Relaxed surfaces of OScHf4Tc3 (P4/mmm)

Miller indices refer to the conventional cell with roughly a = 3.3 Å, c = 13.9 Å. A slab's termination, or an adsorbate's site, needn't be the most stable one. Unless it was free, the lattice is the bulk crystal's, which may come from another functional.

A (001) slab (4 Hf, 1 O, 1 Sc and 3 Tc atoms), relaxed in r2SCAN with the first 3 atoms held:
9
Lattice="3.2797 0 0 0 3.2797 0 0 0 26.7123" pbc="T T F"
Tc 1.64 1.64 12.235
Hf 0 0 13.836
Tc 1.64 1.64 15.578
Hf 0 0 7.514
Tc 1.64 1.64 8.896
Hf 0 0 10.642
Hf 0 0 16.97
Sc 1.64 1.64 19.073
O 0 0 19.269
